Relaxed structures from a DFT study of these cases:
- bis(cyclopentadienyl)ruthenium adsorbed on a full inhibitor layer of butanal (bound by butanal → C4H7O* + ½ H2; 5.6 per nm²) on bare TiN(100)
- the reaction RuCp2 → C10H9Ru* + H* (by C-H scission, with the H going to the surface's N; RuCp2 = bis(cyclopentadienyl)ruthenium) at a full inhibitor layer of butanal (bound by butanal → C4H7O* + ½ H2; 5.6 per nm²) on bare TiN(100)
- the reaction RuCp2 → C10H9Ru* + H* (by C-H scission, on the surface's metal atoms; RuCp2 = bis(cyclopentadienyl)ruthenium) at a full inhibitor layer of butanal (bound by butanal → C4H7O* + ½ H2; 5.6 per nm²) on bare TiN(100)
- the reaction [C4H7O]* + RuCp2 → C5H5* + [C4H7O]Ru(C5H5)* (RuCp2 = bis(cyclopentadienyl)ruthenium) at a full inhibitor layer of butanal (bound by butanal → C4H7O* + ½ H2; 5.6 per nm²) on bare TiN(100)
- bis(cyclopentadienyl)ruthenium adsorbed on a full inhibitor layer of butanal (bound by butanal → C4H7O* + ½ H2; 5.6 per nm²), less one molecule per cell, on bare TiN(100)
- the reaction RuCp2 → C10H9Ru* + H* (by C-H scission, with the H going to the surface's N; RuCp2 = bis(cyclopentadienyl)ruthenium) at a full inhibitor layer of butanal (bound by butanal → C4H7O* + ½ H2; 5.6 per nm²), less one molecule per cell, on bare TiN(100)
- the reaction [C4H7O]* + RuCp2 → C5H5* + [C4H7O]Ru(C5H5)* (RuCp2 = bis(cyclopentadienyl)ruthenium) at a full inhibitor layer of butanal (bound by butanal → C4H7O* + ½ H2; 5.6 per nm²), less one molecule per cell, on bare TiN(100)

They can include metastable forms and reference structures, such as a clean host or a free molecule. Learned potentials proposed many of the starting structures, and made any amorphous part.

A slab (C40H70N80O10Ti80), relaxed in r2SCAN+rVV10 with the first 80 atoms held:
280
Lattice="13.3585 0 0 0 13.3585 0 0 0 27.5" pbc="T T F"
N 0 0 6
N 6.679 0 6
Ti 4.676 0.668 6
Ti 11.355 0.668 6
N 2.672 1.336 6
N 9.351 1.336 6
Ti 0.668 2.004 6
Ti 7.347 2.004 6
N 5.343 2.672 6
N 12.023 2.672 6
Ti 3.34 3.34 6
Ti 10.019 3.34 6
N 1.336 4.008 6
N 8.015 4.008 6
Ti 6.011 4.676 6
Ti 12.691 4.676 6
N 4.008 5.343 6
N 10.687 5.343 6
Ti 2.004 6.011 6
Ti 8.683 6.011 6
N 0 6.679 6
N 6.679 6.679 6
Ti 4.676 7.347 6
Ti 11.355 7.347 6
N 2.672 8.015 6
N 9.351 8.015 6
Ti 0.668 8.683 6
Ti 7.347 8.683 6
N 5.343 9.351 6
N 12.023 9.351 6
Ti 3.34 10.019 6
Ti 10.019 10.019 6
N 1.336 10.687 6
N 8.015 10.687 6
Ti 6.011 11.355 6
Ti 12.691 11.355 6
N 4.008 12.023 6
N 10.687 12.023 6
Ti 2.004 12.691 6
Ti 8.683 12.691 6
Ti 0 0 8.112
Ti 6.679 0 8.112
N 4.676 0.668 8.112
N 11.355 0.668 8.112
Ti 2.672 1.336 8.112
Ti 9.351 1.336 8.112
N 0.668 2.004 8.112
N 7.347 2.004 8.112
Ti 5.343 2.672 8.112
Ti 12.023 2.672 8.112
N 3.34 3.34 8.112
N 10.019 3.34 8.112
Ti 1.336 4.008 8.112
Ti 8.015 4.008 8.112
N 6.011 4.676 8.112
N 12.691 4.676 8.112
Ti 4.008 5.343 8.112
Ti 10.687 5.343 8.112
N 2.004 6.011 8.112
N 8.683 6.011 8.112
Ti 0 6.679 8.112
Ti 6.679 6.679 8.112
N 4.676 7.347 8.112
N 11.355 7.347 8.112
Ti 2.672 8.015 8.112
Ti 9.351 8.015 8.112
N 0.668 8.683 8.112
N 7.347 8.683 8.112
Ti 5.343 9.351 8.112
Ti 12.023 9.351 8.112
N 3.34 10.019 8.112
N 10.019 10.019 8.112
Ti 1.336 10.687 8.112
Ti 8.015 10.687 8.112
N 6.011 11.355 8.112
N 12.691 11.355 8.112
Ti 4.008 12.023 8.112
Ti 10.687 12.023 8.112
N 2.004 12.691 8.112
N 8.683 12.691 8.112
Ti 4.656 0.629 10.212
Ti 11.361 0.657 10.227
N 2.675 1.345 10.232
Ti 0.671 1.99 10.222
Ti 7.37 2.02 10.204
N 5.34 2.662 10.229
N 12.021 2.678 10.23
Ti 3.341 3.378 10.218
Ti 10.001 3.358 10.216
N 1.327 4.004 10.241
Ti 6.01 4.679 10.218
Ti 12.684 4.717 10.218
Ti 2.018 5.994 10.23
Ti 8.715 6.011 10.228
N 6.692 6.689 10.244
Ti 4.673 7.343 10.217
Ti 11.352 7.352 10.24
N 2.666 8.025 10.239
Ti 0.629 8.666 10.221
Ti 7.357 8.719 10.23
Ti 3.376 10.047 10.213
Ti 10.029 9.995 10.245
N 1.335 10.677 10.239
Ti 6.003 11.327 10.215
Ti 12.679 11.365 10.235
N 10.681 12.016 10.242
Ti 1.986 12.694 10.222
Ti 8.682 12.665 10.226
N 6.678 13.355 10.233
N 13.356 -0.001 10.265
N 9.356 1.332 10.253
N 8.011 4.017 10.263
N 4.015 5.347 10.263
N 10.689 5.349 10.269
N 0.004 6.684 10.281
N 9.35 8.014 10.279
N 5.346 9.343 10.267
N 12.02 9.352 10.279
N 8.02 10.688 10.271
N 4.004 12.024 10.262
Ti 6.673 -0.001 12.205
Ti 2.662 1.336 12.215
Ti 5.343 2.669 12.204
Ti 12.036 2.654 12.2
Ti 6.666 6.68 12.215
Ti 2.687 7.999 12.22
Ti 1.329 10.701 12.213
Ti 10.685 12.048 12.248
N 4.678 0.686 12.319
N 11.353 0.684 12.334
Ti 9.328 1.349 12.308
N 0.669 2.008 12.32
N 7.324 1.977 12.282
N 3.341 3.329 12.348
N 10.032 3.333 12.288
Ti 1.358 4.026 12.3
N 6.022 4.67 12.33
N 12.688 4.661 12.252
N 2.047 6.017 12.29
N 8.668 5.998 12.308
N 4.675 7.341 12.298
N 11.373 7.34 12.319
N 0.682 8.688 12.334
N 7.336 8.683 12.306
N 3.319 10.033 12.308
N 10.017 10.027 12.323
N 6 11.365 12.286
N 12.696 11.363 12.324
N 1.999 12.696 12.309
N 8.677 12.707 12.322
Ti 7.999 4.004 12.438
Ti 13.352 6.684 12.477
Ti 9.357 8.016 12.53
Ti 5.327 9.35 12.518
Ti 7.996 10.701 12.547
Ti 4.008 12.03 12.522
Ti 0.009 0.013 12.578
Ti 4.041 5.337 12.568
Ti 10.701 5.312 12.554
Ti 12.034 9.355 12.587
O 5.173 9.227 14.342
O 0.032 0 14.397
O 8.058 3.645 14.352
O 10.802 5.234 14.375
O 4.192 5.32 14.404
O 0.25 6.318 14.355
O 9.214 7.88 14.365
O 11.991 9.334 14.394
O 7.895 10.806 14.371
O 4.077 12.219 14.368
H 11.054 12.851 14.478
H 13.096 3.717 14.635
H 2.551 8.807 14.565
C 1.057 5.348 14.742
H 7.887 0.965 14.809
C 8.956 2.803 14.81
C 0.77 4.013 14.791
H 3.906 0.852 14.868
H 1.647 2.067 14.869
H 8.147 6.197 14.882
C 8.851 1.449 14.959
H 2.062 5.666 15.028
H 9.505 12.091 14.994
H 9.901 3.268 15.097
C 4.224 13.224 15.228
H 5.737 4.333 15.335
C 8.565 7.137 15.26
C 10.341 12.718 15.302
C 1.682 3.006 15.436
H 2.713 3.368 15.413
C 4.473 8.923 15.422
H 1.933 11.883 15.445
C 4.819 4.906 15.507
C 3.152 8.688 15.469
C 11.147 5.569 15.618
H 7.24 9.336 15.613
C 7.526 10.381 15.575
C 11.571 9.424 15.651
C 0.225 13.065 15.683
C 9.869 0.722 15.801
H 11.115 6.637 15.823
H 10.726 10.097 15.803
H 10.734 1.38 15.951
H 10.89 12.195 16.085
C 1.216 12.299 16.15
H 12.855 0.166 16.349
H 11.564 3.63 16.302
H 5.073 8.878 16.331
H 12.906 8.033 16.444
C 4.708 13.099 16.468
C 11.524 4.687 16.553
H 1.929 7.377 16.623
C 8.45 7.463 16.553
H 7.79 12.189 16.614
C 4.364 5.158 16.743
C 2.389 8.372 16.715
C 12.108 8.736 16.665
C 7.509 11.141 16.678
H 9.433 0.576 16.799
H 3.453 5.744 16.839
H 1.533 9.054 16.774
H 5.011 12.11 16.799
H 4.494 1.806 16.911
H 0.227 2.398 16.931
C 1.276 2.7 16.878
H 8.921 8.379 16.901
H 6.939 1.361 17.123
H 7.432 5.683 17.076
H 1.878 1.884 17.286
C 4.838 0.891 17.409
H 1.403 3.582 17.508
C 7.679 6.647 17.529
C 1.443 12.018 17.599
H 6.715 7.136 17.735
H 1.598 10.94 17.726
H 5.833 4.013 17.772
C 6.26 1.092 17.935
C 11.98 5.067 17.922
H 13.078 5.136 17.943
H 6.835 9.549 17.915
H 2.401 12.467 17.892
C 5.01 4.696 18.006
H 4.022 7.737 18.008
C 3.192 8.449 18.005
C 7.094 10.609 18.011
C 11.643 8.871 18.078
H 3.612 9.448 18.147
H 11.615 6.069 18.166
H 11.087 9.808 18.187
H 4.17 0.745 18.27
H 10.932 8.071 18.324
H 12.744 12.025 18.287
H 6.637 0.177 18.4
H 6.18 11.114 18.354
H 0.219 0.209 18.513
H 5.464 5.551 18.521
C 0.345 12.484 18.544
H 3.578 3.147 18.551
H 6.294 1.884 18.686
H 9.366 5.942 18.69
H 11.963 3.076 18.776
H 9.062 10.21 18.832
C 8.413 6.447 18.852
H 2.556 8.225 18.864
H 0.146 9.631 18.901
C 4.029 4.042 18.978
H 10.453 3.956 18.997
C 11.539 4.062 18.984
H 13.338 7.878 18.987
C 12.795 8.821 19.079
C 8.169 10.783 19.085
H 3.22 4.734 19.228
H 8.465 11.832 19.174
H 8.62 7.408 19.33
H 7.823 5.847 19.548
H 0.582 12.21 19.573
H 4.528 3.764 19.909
H 11.866 4.362 19.981
H 12.434 8.904 20.106
H 7.814 10.45 20.062

A slab (C46H73N80O9RuTi80), relaxed in r2SCAN+rVV10 with the first 80 atoms held:
289
Lattice="13.3585 0 0 0 13.3585 0 0 0 30" pbc="T T F"
N 0 0 6
N 6.679 0 6
Ti 4.676 0.668 6
Ti 11.355 0.668 6
N 2.672 1.336 6
N 9.351 1.336 6
Ti 0.668 2.004 6
Ti 7.347 2.004 6
N 5.343 2.672 6
N 12.023 2.672 6
Ti 3.34 3.34 6
Ti 10.019 3.34 6
N 1.336 4.008 6
N 8.015 4.008 6
Ti 6.011 4.676 6
Ti 12.691 4.676 6
N 4.008 5.343 6
N 10.687 5.343 6
Ti 2.004 6.011 6
Ti 8.683 6.011 6
N 0 6.679 6
N 6.679 6.679 6
Ti 4.676 7.347 6
Ti 11.355 7.347 6
N 2.672 8.015 6
N 9.351 8.015 6
Ti 0.668 8.683 6
Ti 7.347 8.683 6
N 5.343 9.351 6
N 12.023 9.351 6
Ti 3.34 10.019 6
Ti 10.019 10.019 6
N 1.336 10.687 6
N 8.015 10.687 6
Ti 6.011 11.355 6
Ti 12.691 11.355 6
N 4.008 12.023 6
N 10.687 12.023 6
Ti 2.004 12.691 6
Ti 8.683 12.691 6
Ti 0 0 8.112
Ti 6.679 0 8.112
N 4.676 0.668 8.112
N 11.355 0.668 8.112
Ti 2.672 1.336 8.112
Ti 9.351 1.336 8.112
N 0.668 2.004 8.112
N 7.347 2.004 8.112
Ti 5.343 2.672 8.112
Ti 12.023 2.672 8.112
N 3.34 3.34 8.112
N 10.019 3.34 8.112
Ti 1.336 4.008 8.112
Ti 8.015 4.008 8.112
N 6.011 4.676 8.112
N 12.691 4.676 8.112
Ti 4.008 5.343 8.112
Ti 10.687 5.343 8.112
N 2.004 6.011 8.112
N 8.683 6.011 8.112
Ti 0 6.679 8.112
Ti 6.679 6.679 8.112
N 4.676 7.347 8.112
N 11.355 7.347 8.112
Ti 2.672 8.015 8.112
Ti 9.351 8.015 8.112
N 0.668 8.683 8.112
N 7.347 8.683 8.112
Ti 5.343 9.351 8.112
Ti 12.023 9.351 8.112
N 3.34 10.019 8.112
N 10.019 10.019 8.112
Ti 1.336 10.687 8.112
Ti 8.015 10.687 8.112
N 6.011 11.355 8.112
N 12.691 11.355 8.112
Ti 4.008 12.023 8.112
Ti 10.687 12.023 8.112
N 2.004 12.691 8.112
N 8.683 12.691 8.112
Ti 4.672 0.647 10.218
Ti 11.361 0.671 10.222
N 2.674 1.336 10.223
N 9.352 1.335 10.25
Ti 0.66 1.969 10.207
Ti 7.352 2.025 10.215
N 5.343 2.666 10.241
N 12.021 2.677 10.229
Ti 3.36 3.356 10.195
Ti 10.007 3.353 10.221
N 1.33 4.007 10.234
Ti 6.014 4.674 10.241
Ti 12.663 4.697 10.216
Ti 2.033 6.028 10.233
Ti 8.708 6.003 10.234
N 0.004 6.681 10.24
Ti 4.671 7.343 10.233
Ti 11.343 7.356 10.237
Ti 0.65 8.681 10.232
Ti 7.352 8.705 10.239
Ti 3.367 10.018 10.232
Ti 10.026 9.999 10.226
N 1.339 10.68 10.235
Ti 6.005 11.333 10.22
Ti 12.685 11.363 10.228
N 10.683 12.019 10.239
Ti 2 12.683 10.217
Ti 8.678 12.673 10.222
N 6.68 13.356 10.235
N 8.012 4.012 10.269
N 4.016 5.345 10.262
N 10.69 5.349 10.269
N 6.69 6.682 10.271
N 2.671 8.024 10.253
N 9.346 8.013 10.274
N 5.349 9.341 10.276
N 12.024 9.353 10.272
N 8.018 10.688 10.271
N 4.008 12.021 10.262
N 13.357 13.353 10.265
Ti 6.673 0.006 12.209
Ti 2.667 1.328 12.201
Ti 12.047 2.671 12.218
Ti 1.345 4.007 12.209
Ti 0.022 6.676 12.247
Ti 1.323 10.696 12.213
Ti 10.694 12.039 12.224
N 4.676 0.676 12.323
N 11.344 0.677 12.333
Ti 9.34 1.334 12.311
N 0.677 2.013 12.31
N 7.323 1.979 12.291
Ti 5.321 2.671 12.293
N 3.31 3.315 12.253
N 10.047 3.339 12.285
N 6.032 4.671 12.341
N 12.716 4.666 12.331
N 8.68 5.988 12.294
Ti 6.676 6.663 12.304
N 4.68 7.313 12.306
N 11.365 7.348 12.327
Ti 2.687 8.002 12.336
N 0.68 8.692 12.339
N 7.328 8.695 12.3
N 3.325 10.042 12.287
N 10.03 10.036 12.316
N 6.005 11.367 12.328
N 12.695 11.372 12.335
N 1.999 12.693 12.304
N 8.686 12.709 12.32
Ti 8.011 3.989 12.444
Ti 3.989 5.327 12.441
N 2.004 6.001 12.362
Ti 13.347 0.022 12.532
Ti 10.698 5.331 12.549
Ti 9.368 8.024 12.474
Ti 5.355 9.353 12.463
Ti 8.017 10.708 12.538
Ti 4.008 12.045 12.519
Ti 12.033 9.35 12.557
O 4.028 4.908 14.343
O 9.092 7.987 14.318
O 0.032 0.228 14.382
O 8.176 3.586 14.358
O 10.714 5.345 14.381
H 0.02 7.175 14.432
O 5.015 9.167 14.358
O 12.014 9.4 14.399
O 7.963 10.824 14.377
O 3.873 12.155 14.387
C 9.072 2.703 14.739
H 7.91 0.937 14.763
H 12.238 2.583 14.804
C 4.819 3.933 14.767
H 3.452 6.961 14.796
C 3.768 9.066 14.754
C 8.91 1.352 14.854
H 3.42 2.35 14.853
H 7.838 5.707 14.9
C 2.995 7.944 14.858
H 1.87 12.224 14.852
C 4.466 2.639 14.973
H 10.055 3.126 14.979
H 5.853 4.214 14.981
C 7.965 7.81 14.99
H 3.3 10.011 15.03
H 1.217 5.982 15.054
H 10.946 0.716 15.158
C 7.348 6.627 15.205
H 10.512 10.539 15.209
H 6.362 11.8 15.222
H 5.314 0.7 15.326
C 0.314 1.131 15.319
C 0.691 6.915 15.267
H 1.184 9.011 15.315
C 2.878 12.189 15.277
H 9.743 12.81 15.345
H 11.221 7.033 15.421
H 7.533 8.722 15.401
C 11.456 10.033 15.433
C 7.28 11.244 15.44
C 9.948 0.508 15.55
C 13.065 2.318 15.47
C 10.806 6.03 15.521
H 6.397 2.068 15.631
C 1.66 8.055 15.556
C 5.368 1.715 15.736
H 5.299 6.198 15.714
H 1.107 0.828 16.001
H 0.205 4.273 16.139
H 0.013 6.744 16.103
C 6.221 6.533 16.192
C 13.356 3.286 16.571
H 6.005 7.534 16.58
H 1.837 8.062 16.636
C 3.039 12.158 16.606
C 10.391 5.574 16.708
C 11.976 10.045 16.667
C 7.641 10.962 16.699
H 9.92 4.596 16.771
H 2.078 2.787 16.944
H 6.926 4.618 16.939
H 12.896 9.496 16.857
H 8.524 10.347 16.857
H 0.95 12.098 17
H 4.046 12.116 17.014
C 9.943 0.749 17.061
C 5 1.687 17.222
H 12.439 3.438 17.156
H 3.118 5.576 17.181
H 10.103 1.81 17.271
C 6.579 5.577 17.334
H 3.98 1.324 17.367
H 10.493 11.347 17.445
H 8.985 0.459 17.5
C 1.137 2.876 17.493
H 10.735 0.186 17.555
H 5.071 2.693 17.643
C 1.891 12.106 17.561
H 6.134 12.144 17.615
H 5.309 9.799 17.691
H 5.674 1.033 17.782
H 11.155 7.243 17.771
C 11.368 10.797 17.803
H 7.389 5.984 17.944
H 1.957 9.958 17.884
C 6.823 11.339 17.888
H 0.933 1.913 17.969
H 5.722 5.381 17.985
C 2.808 6.2 18.008
C 10.496 6.388 17.955
H 0.627 5.723 18.22
H 9.515 6.817 18.202
H 12.081 11.554 18.159
H 1.876 13.007 18.191
H 1.29 3.613 18.281
C 6.028 10.149 18.436
H 4.677 7.317 18.541
C 1.958 10.879 18.471
C 1.489 6.277 18.559
C 3.632 7.125 18.722
H 10.169 9.226 18.702
H 6.694 9.315 18.675
H 7.469 11.738 18.679
H 11.974 5.159 18.98
C 10.969 9.913 18.985
H 2.875 10.885 19.064
C 10.985 5.586 19.16
H 1.11 10.844 19.159
H 11.815 9.31 19.326
H 5.481 10.416 19.345
H 10.305 4.757 19.374
H 3.58 2.829 19.535
C 1.502 7.238 19.616
C 2.829 7.758 19.719
H 10.622 10.515 19.828
Ru 2.875 5.611 20.096
H 11.044 6.208 20.055
H 0.657 7.519 20.225
C 3.452 3.524 20.351
H 3.165 8.506 20.421
H 5.494 4.411 20.588
H 1.292 3.279 20.885
C 4.465 4.363 20.908
C 2.239 3.764 21.064
C 3.877 5.121 21.968
C 2.501 4.751 22.063
H 4.385 5.842 22.588
H 1.785 5.143 22.769

A slab (C46H73N80O9RuTi80), relaxed in r2SCAN+rVV10 with the first 80 atoms held:
289
Lattice="13.3585 0 0 0 13.3585 0 0 0 30" pbc="T T F"
N 0 0 6
N 6.679 0 6
Ti 4.676 0.668 6
Ti 11.355 0.668 6
N 2.672 1.336 6
N 9.351 1.336 6
Ti 0.668 2.004 6
Ti 7.347 2.004 6
N 5.343 2.672 6
N 12.023 2.672 6
Ti 3.34 3.34 6
Ti 10.019 3.34 6
N 1.336 4.008 6
N 8.015 4.008 6
Ti 6.011 4.676 6
Ti 12.691 4.676 6
N 4.008 5.343 6
N 10.687 5.343 6
Ti 2.004 6.011 6
Ti 8.683 6.011 6
N 0 6.679 6
N 6.679 6.679 6
Ti 4.676 7.347 6
Ti 11.355 7.347 6
N 2.672 8.015 6
N 9.351 8.015 6
Ti 0.668 8.683 6
Ti 7.347 8.683 6
N 5.343 9.351 6
N 12.023 9.351 6
Ti 3.34 10.019 6
Ti 10.019 10.019 6
N 1.336 10.687 6
N 8.015 10.687 6
Ti 6.011 11.355 6
Ti 12.691 11.355 6
N 4.008 12.023 6
N 10.687 12.023 6
Ti 2.004 12.691 6
Ti 8.683 12.691 6
Ti 0 0 8.112
Ti 6.679 0 8.112
N 4.676 0.668 8.112
N 11.355 0.668 8.112
Ti 2.672 1.336 8.112
Ti 9.351 1.336 8.112
N 0.668 2.004 8.112
N 7.347 2.004 8.112
Ti 5.343 2.672 8.112
Ti 12.023 2.672 8.112
N 3.34 3.34 8.112
N 10.019 3.34 8.112
Ti 1.336 4.008 8.112
Ti 8.015 4.008 8.112
N 6.011 4.676 8.112
N 12.691 4.676 8.112
Ti 4.008 5.343 8.112
Ti 10.687 5.343 8.112
N 2.004 6.011 8.112
N 8.683 6.011 8.112
Ti 0 6.679 8.112
Ti 6.679 6.679 8.112
N 4.676 7.347 8.112
N 11.355 7.347 8.112
Ti 2.672 8.015 8.112
Ti 9.351 8.015 8.112
N 0.668 8.683 8.112
N 7.347 8.683 8.112
Ti 5.343 9.351 8.112
Ti 12.023 9.351 8.112
N 3.34 10.019 8.112
N 10.019 10.019 8.112
Ti 1.336 10.687 8.112
Ti 8.015 10.687 8.112
N 6.011 11.355 8.112
N 12.691 11.355 8.112
Ti 4.008 12.023 8.112
Ti 10.687 12.023 8.112
N 2.004 12.691 8.112
N 8.683 12.691 8.112
Ti 4.671 0.648 10.22
Ti 11.365 0.668 10.226
N 2.674 1.337 10.225
N 9.352 1.334 10.249
Ti 0.659 1.966 10.213
Ti 7.351 2.025 10.217
N 5.344 2.667 10.244
N 12.022 2.675 10.232
Ti 3.361 3.356 10.199
Ti 10.005 3.353 10.219
N 1.33 4.007 10.232
Ti 6.015 4.674 10.242
Ti 12.661 4.698 10.213
Ti 2.032 6.027 10.234
Ti 8.711 6.002 10.235
N 0.003 6.682 10.24
Ti 4.673 7.343 10.233
Ti 11.344 7.358 10.235
Ti 0.649 8.681 10.231
Ti 7.351 8.705 10.239
Ti 3.369 10.018 10.225
Ti 10.026 10 10.228
N 1.339 10.68 10.235
Ti 6.006 11.33 10.218
Ti 12.685 11.364 10.225
N 10.683 12.02 10.238
Ti 1.996 12.686 10.219
Ti 8.678 12.673 10.222
N 6.679 13.356 10.235
N 8.012 4.013 10.27
N 4.016 5.345 10.263
N 10.69 5.349 10.272
N 6.691 6.682 10.271
N 2.67 8.023 10.251
N 9.345 8.013 10.274
N 5.347 9.34 10.278
N 12.024 9.353 10.271
N 8.018 10.687 10.271
N 4.008 12.022 10.26
N -0.001 13.352 10.265
Ti 6.673 0.005 12.209
Ti 2.667 1.327 12.202
Ti 12.039 2.666 12.215
Ti 1.347 4.015 12.202
Ti 0.017 6.678 12.248
Ti 1.326 10.697 12.213
Ti 10.694 12.043 12.222
N 4.673 0.677 12.325
N 11.35 0.678 12.347
Ti 9.337 1.334 12.309
N 0.673 2.01 12.323
N 7.324 1.98 12.292
Ti 5.327 2.676 12.299
N 3.311 3.317 12.264
N 10.047 3.338 12.275
N 6.036 4.673 12.338
N 12.717 4.665 12.326
N 8.688 5.987 12.3
Ti 6.676 6.667 12.3
N 4.679 7.315 12.306
N 11.366 7.35 12.317
Ti 2.676 7.997 12.327
N 0.679 8.693 12.338
N 7.325 8.695 12.302
N 3.324 10.042 12.263
N 10.028 10.038 12.313
N 6.007 11.362 12.318
N 12.695 11.369 12.318
N 2 12.694 12.315
N 8.686 12.708 12.319
Ti 8.019 3.993 12.442
Ti 3.991 5.333 12.443
N 2.003 6.001 12.363
Ti 9.377 8.021 12.464
Ti 5.344 9.349 12.476
Ti 8.012 10.705 12.536
Ti 4.01 12.039 12.516
Ti 0.001 0.006 12.564
Ti 10.705 5.333 12.563
Ti 12.034 9.356 12.558
O 4.066 4.945 14.347
O 9.122 7.988 14.315
O 0.004 0.052 14.418
O 8.193 3.596 14.357
O 10.777 5.305 14.386
H 13.283 7.152 14.423
O 4.918 9.177 14.353
O 11.989 9.4 14.393
O 7.928 10.83 14.377
O 3.938 12.088 14.365
H 1.132 2.381 14.725
C 9.084 2.703 14.722
C 3.654 9.073 14.706
H 7.904 0.942 14.787
C 8.908 1.353 14.845
C 4.876 3.994 14.781
H 3.521 2.377 14.855
H 10.08 3.104 14.931
H 7.811 5.734 14.9
H 3.411 6.97 14.875
C 2.917 7.937 14.882
H 3.149 10.027 14.872
C 4.558 2.689 14.983
H 5.898 4.303 15.011
C 7.999 7.834 14.998
H 1.117 5.953 15.058
H 6.264 11.79 15.114
H 9.901 12.836 15.127
H 10.954 0.883 15.225
C 7.351 6.668 15.213
H 10.466 10.483 15.241
H 2.647 0.055 15.268
C 0.597 6.893 15.259
H 1.092 8.991 15.317
H 5.479 0.787 15.396
H 7.595 8.754 15.423
C 7.185 11.27 15.393
C 3.26 12.522 15.426
C 9.964 0.508 15.5
C 0.092 0.771 15.533
C 11.361 9.892 15.46
C 0.692 1.969 15.631
C 1.568 8.033 15.556
H 6.473 2.206 15.749
C 10.705 5.65 15.668
C 5.457 1.808 15.796
H 5.321 6.237 15.807
H 10.316 6.653 15.845
H 13.266 6.723 16.087
C 6.253 6.613 16.233
H 12.999 0.29 16.403
H 11.472 3.863 16.457
H 0.45 3.803 16.632
H 6.036 7.633 16.567
H 1.738 8.043 16.639
C 3.293 11.922 16.623
C 11.078 4.853 16.679
C 11.755 9.676 16.721
H 3.897 11.027 16.74
C 7.498 11.044 16.676
C 0.82 2.796 16.867
H 12.622 9.044 16.901
H 8.392 10.464 16.889
C 9.822 0.502 17.022
H 3.28 5.423 17.01
H 1.885 2.942 17.103
H 6.967 4.741 17.071
H 8.856 0.089 17.319
H 3.982 1.366 17.332
C 4.993 1.772 17.254
H 9.888 1.522 17.408
C 6.671 5.736 17.417
H 0.674 11.301 17.352
H 5.853 12.128 17.472
H 10.607 13.261 17.491
H 2.062 0.005 17.57
H 10.307 10.975 17.569
H 4.981 2.785 17.664
C 2.878 6.012 17.823
H 5.371 9.701 17.846
C 6.643 11.457 17.825
C 2.5 12.386 17.797
H 5.652 1.152 17.867
H 12.384 2.151 17.904
H 7.536 6.169 17.928
C 11.039 10.236 17.905
C 0.094 2.271 18.097
H 0.816 5.177 18.091
C 10.946 5.253 18.112
H 5.862 5.616 18.142
H 9.594 8.633 18.141
H 10.522 6.26 18.159
C 1.392 11.399 18.171
H 4.539 7.44 18.298
H 0.481 1.299 18.412
C 1.571 5.885 18.389
H 1.803 10.404 18.364
H 9.085 4.197 18.482
C 3.541 7.084 18.498
C 6.017 10.252 18.533
H 11.748 10.775 18.545
H 11.935 5.314 18.586
H 7.237 12.024 18.554
C 10.34 9.161 18.741
H 3.162 12.531 18.66
H 0.214 2.961 18.935
H 10.526 3.288 18.943
C 10.081 4.285 18.921
H 6.789 9.56 18.882
H 11.06 8.422 19.1
H 0.856 11.723 19.067
C 1.429 6.872 19.412
H 5.421 10.558 19.396
C 2.649 7.611 19.481
H 9.84 9.595 19.61
H 5.389 3.748 19.716
H 2.958 2.588 19.843
Ru 3.056 5.511 19.932
H 9.973 4.623 19.954
H 0.554 7.028 20.025
H 2.862 8.426 20.155
C 4.589 4.024 20.385
C 3.302 3.409 20.455
C 4.639 5.061 21.365
C 2.556 4.065 21.482
H 5.479 5.709 21.558
H 1.548 3.829 21.785
C 3.383 5.086 22.044
H 3.108 5.756 22.844
